Relaxed structures: Pnma TiSi(110) on Fm-3m Cu(100)

1 cell of TiSi(110) on 6 of Cu(100), with [001] along [011]; the film is strained by +1.7% and +1.2% in the plane and −0.4% along its normal. The learned potential PET-MAD placed the film on the substrate, for up to three pairs of terminations. DFT then relaxed up to 6 Å on each side of the interface, with the rest of the substrate held and the rest of the film rigid, and the same atoms of each slab alone.

The interface (42 Cu, 16 Si and 16 Ti atoms), relaxed in r2SCAN+rVV10:
74
Lattice="5.0479 0 0 0 7.5718 0 0 0 38.4" pbc="T T F"
Cu 0 2.523 7.439
Cu 2.524 2.523 7.439
Cu 0 5.047 7.439
Cu 2.524 5.047 7.439
Cu 0 7.57 7.439
Cu 2.524 7.57 7.439
Cu 1.261 1.261 9.157
Cu 3.785 1.261 9.157
Cu 1.261 3.784 9.157
Cu 3.785 3.784 9.157
Cu 1.261 6.308 9.157
Cu 3.785 6.308 9.157
Cu 0.001 0.001 10.935
Cu 2.525 0.001 10.935
Cu 0.001 2.525 10.935
Cu 2.525 2.525 10.935
Cu 0.001 5.049 10.935
Cu 2.525 5.049 10.935
Cu 1.262 1.262 12.689
Cu 3.786 1.262 12.689
Cu 1.262 3.786 12.689
Cu 3.786 3.786 12.689
Cu 1.262 6.31 12.689
Cu 3.786 6.31 12.689
Cu 0.007 7.568 14.445
Cu 2.519 7.57 14.444
Cu 0.006 2.515 14.475
Cu 2.517 2.517 14.481
Cu 0.004 5.046 14.468
Cu 2.527 5.052 14.462
Cu 3.781 1.214 16.227
Cu 3.781 3.791 16.21
Cu 1.27 6.323 16.238
Cu 3.794 6.348 16.221
Cu 1.258 1.204 16.253
Cu 1.278 3.798 16.262
Cu 5.045 2.505 17.889
Cu 2.496 2.361 18.013
Cu 2.584 5.05 17.983
Cu 5.015 5.182 17.986
Cu 2.57 7.512 18.114
Cu 5.022 0.092 18.236
Si 3.773 3.406 19.625
Ti 1.211 3.898 19.718
Si 1.329 6.456 19.802
Ti 3.78 5.841 20.432
Ti 2.527 1.174 20.73
Si 5.02 0.461 21.065
Si 2.528 3.595 21.691
Ti 0.031 2.879 21.988
Ti 1.317 5.817 22.374
Si 3.947 5.069 22.849
Si 1.387 0.737 23.055
Ti 3.837 7.552 23.475
Ti 2.583 2.871 24.048
Si 5.015 2.114 24.395
Si 2.475 5.401 24.684
Ti 0.034 4.621 25.09
Ti 1.322 7.565 25.566
Si 3.934 6.804 25.974
Si 1.405 2.474 26.25
Ti 3.837 1.722 26.634
Ti 2.563 4.618 27.148
Si 5.024 3.865 27.546
Si 2.446 7.11 27.777
Ti 0.033 6.332 28.229
Ti 1.307 1.688 28.689
Si 3.897 0.935 29.046
Si 1.375 4.128 29.566
Ti 3.842 3.402 29.733
Ti 2.58 6.358 30.15
Si 5.003 5.564 30.789
Si 2.665 1.293 31.035
Ti 0.14 0.468 31.081

The strained slab of Pnma TiSi(110) alone (16 Si and 16 Ti atoms), relaxed in r2SCAN+rVV10:
32
Lattice="5.0479 0 0 0 7.5718 0 0 0 25.6" pbc="T T F"
Ti 1.237 4.058 7.025
Si 3.754 3.229 7.062
Si 1.445 6.517 7.325
Ti 3.848 5.71 7.948
Ti 2.602 1.121 8.361
Si 0.012 0.374 8.545
Si 2.535 3.587 9.063
Ti 0.077 2.836 9.385
Ti 1.345 5.752 9.893
Si 3.96 4.986 10.342
Si 1.395 0.669 10.56
Ti 3.85 7.488 10.971
Ti 2.582 2.824 11.472
Si 5.019 2.069 11.85
Si 2.496 5.336 12.172
Ti 0.057 4.559 12.563
Ti 1.345 7.503 13.038
Si 3.957 6.742 13.446
Si 1.428 2.412 13.723
Ti 3.86 1.661 14.107
Ti 2.585 4.556 14.621
Si 5.046 3.803 15.019
Si 2.468 7.048 15.25
Ti 0.055 6.271 15.702
Ti 1.33 1.626 16.162
Si 3.919 0.873 16.519
Si 1.397 4.066 17.039
Ti 3.865 3.34 17.206
Ti 2.603 6.296 17.623
Si 5.026 5.502 18.262
Si 2.688 1.232 18.508
Ti 0.163 0.406 18.554

The interface (42 Cu, 16 Si and 16 Ti atoms), relaxed in r2SCAN+rVV10:
74
Lattice="5.0479 0 0 0 7.5718 0 0 0 38.4" pbc="T T F"
Cu 0 2.523 7.204
Cu 2.524 2.523 7.204
Cu 0 5.047 7.204
Cu 2.524 5.047 7.204
Cu 0 7.57 7.204
Cu 2.524 7.57 7.204
Cu 1.261 1.261 8.922
Cu 3.785 1.261 8.922
Cu 1.261 3.784 8.922
Cu 3.785 3.784 8.922
Cu 1.261 6.308 8.922
Cu 3.785 6.308 8.922
Cu 0.001 0.001 10.699
Cu 2.525 0.001 10.699
Cu 0.001 2.525 10.699
Cu 2.525 2.525 10.699
Cu 0.001 5.049 10.699
Cu 2.525 5.049 10.699
Cu 1.262 1.262 12.453
Cu 3.786 1.262 12.453
Cu 1.262 3.786 12.453
Cu 3.786 3.786 12.453
Cu 1.262 6.31 12.453
Cu 3.786 6.31 12.453
Cu 2.522 2.553 14.243
Cu 2.531 7.566 14.18
Cu 5.044 7.568 14.188
Cu 0 2.553 14.256
Cu 0.007 5.039 14.275
Cu 2.527 5.04 14.265
Cu 1.266 1.209 15.914
Cu 3.773 1.222 15.944
Cu 1.283 6.369 15.99
Cu 3.792 6.383 15.994
Cu 1.28 3.806 16.115
Cu 3.775 3.803 16.108
Cu 0.005 2.239 17.707
Cu 2.517 2.286 17.699
Cu 5.035 5.255 17.692
Cu 2.587 5.446 17.882
Cu 1.3 0.061 18.225
Cu 3.799 0.178 18.318
Si 1.271 3.806 19.011
Ti 3.821 3.446 19.586
Ti 0.022 6.135 20.04
Si 0.091 1.162 20.243
Si 2.595 5.541 20.229
Ti 2.55 0.388 20.965
Ti 1.303 3.264 21.495
Si 3.748 2.455 21.848
Si 1.239 5.765 22.172
Ti 3.83 4.992 22.524
Ti 0.069 0.371 22.934
Si 2.676 7.179 23.412
Si 0.121 2.855 23.703
Ti 2.564 2.099 24.111
Ti 1.279 5.023 24.579
Si 3.718 4.261 24.987
Si 1.195 7.527 25.274
Ti 3.806 6.765 25.682
Ti 0.036 2.102 26.137
Si 2.66 1.336 26.551
Si 0.151 4.589 26.818
Ti 2.574 3.811 27.277
Ti 1.293 6.747 27.719
Si 3.761 5.985 28.084
Si 1.192 1.688 28.4
Ti 3.803 0.898 28.809
Ti 5.042 3.799 29.204
Si 2.554 3.033 29.863
Si 0.05 6.192 30.128
Ti 2.533 5.588 30.2
Ti 1.287 0.762 30.704
Si 3.783 0.156 31.314

The strained slab of Pnma TiSi(110) alone (16 Si and 16 Ti atoms), relaxed in r2SCAN+rVV10:
32
Lattice="5.0479 0 0 0 7.5718 0 0 0 25.6" pbc="T T F"
Si 1.279 4.022 6.596
Ti 3.858 3.393 7.197
Ti 0.038 6.147 7.698
Si 2.617 5.55 7.757
Si 0.087 1.125 8.05
Ti 2.577 0.354 8.694
Ti 1.324 3.267 9.083
Si 3.757 2.477 9.507
Si 1.278 5.764 9.816
Ti 3.859 5.001 10.178
Ti 0.08 0.367 10.643
Si 2.695 7.158 11.106
Si 0.16 2.867 11.355
Ti 2.595 2.094 11.77
Ti 1.307 5.025 12.249
Si 3.746 4.263 12.658
Si 1.223 7.529 12.944
Ti 3.834 6.767 13.352
Ti 0.065 2.104 13.807
Si 2.689 1.338 14.222
Si 0.18 4.591 14.488
Ti 2.603 3.813 14.947
Ti 1.322 6.748 15.389
Si 3.789 5.987 15.755
Si 1.22 1.69 16.07
Ti 3.831 0.9 16.479
Ti 0.023 3.801 16.875
Si 2.582 3.035 17.534
Si 0.078 6.194 17.799
Ti 2.562 5.589 17.87
Ti 1.315 0.764 18.375
Si 3.811 0.158 18.984
